Relaxed structures: NiAl(110) on Ta-ended TaN(10−11) (tungsten carbide structure)

The metal film is strained to fit the substrate, and the learned potential PET-MAD placed it. DFT then relaxed the substrate's upper half and the film's two nearest planes, with the rest of the film rigid.

The substrate's slab alone (20 N and 20 Ta atoms), relaxed in r2SCAN+rVV10:
40
Lattice="-5.153 -2.7372 0 6.1273 -5.4745 0 0 0 27.3456" pbc="T T F"
N -1.129 -5.844 5.5
N 2.979 -5.844 5.5
N -4.193 -3.107 5.5
N -0.085 -3.107 5.5
Ta 1.107 -6.698 5.764
Ta -1.956 -3.961 5.764
Ta 2.152 -3.961 5.764
Ta -0.912 -1.223 5.764
N 1.076 -5.117 7.324
N 5.185 -5.117 7.324
N -1.987 -2.38 7.324
N 2.121 -2.38 7.324
Ta -0.984 -5.898 7.636
Ta 3.124 -5.898 7.636
Ta -4.048 -3.16 7.636
Ta 0.06 -3.16 7.636
N 2.125 -7.083 9.235
N -0.939 -4.346 9.235
N 3.169 -4.346 9.235
N 0.106 -1.608 9.235
Ta 1.115 -5.13 9.552
Ta 5.223 -5.13 9.552
Ta -1.948 -2.392 9.552
Ta 2.16 -2.392 9.552
N 0.121 -6.318 11.167
N 4.23 -6.318 11.167
N -2.942 -3.58 11.167
N 1.166 -3.58 11.167
Ta 2.165 -7.097 11.458
Ta -0.899 -4.36 11.458
Ta 3.21 -4.36 11.458
Ta 0.146 -1.623 11.458
N -1.858 -5.562 12.994
N 2.251 -5.562 12.994
N -4.921 -2.825 12.994
N -0.813 -2.825 12.994
Ta 0.141 -6.325 13.332
Ta 4.25 -6.325 13.332
Ta -2.922 -3.588 13.332
Ta 1.186 -3.588 13.332

The strained film alone (16 Al and 16 Ni atoms), relaxed in r2SCAN+rVV10:
32
Lattice="-5.153 -2.7372 0 6.1273 -5.4745 0 0 0 27.3456" pbc="T T F"
Al -0.236 -6.695 15.513
Al 2.34 -5.326 15.513
Al -2.012 -3.273 15.513
Al 0.565 -1.905 15.513
Ni 0.164 -4.3 15.756
Ni 2.74 -2.932 15.756
Ni -4.188 -2.247 15.756
Ni -1.611 -0.879 15.756
Al -1.124 -4.985 17.637
Al 1.453 -3.616 17.637
Al -2.899 -1.564 17.637
Al -0.323 -0.195 17.637
Ni 1.052 -6.012 17.675
Ni 3.629 -4.643 17.675
Ni -3.3 -3.959 17.675
Ni -0.723 -2.59 17.675
Al -0.236 -6.696 19.657
Al 2.341 -5.328 19.657
Ni 0.165 -4.301 19.657
Al -2.011 -3.275 19.657
Ni 2.741 -2.932 19.657
Ni -4.187 -2.248 19.657
Al 0.565 -1.906 19.657
Ni -1.611 -0.88 19.657
Ni 1.052 -6.012 21.677
Al -1.124 -4.985 21.677
Ni 3.629 -4.643 21.677
Ni -3.3 -3.959 21.677
Al 1.453 -3.617 21.677
Ni -0.723 -2.59 21.677
Al -2.899 -1.564 21.677
Al -0.323 -0.195 21.677
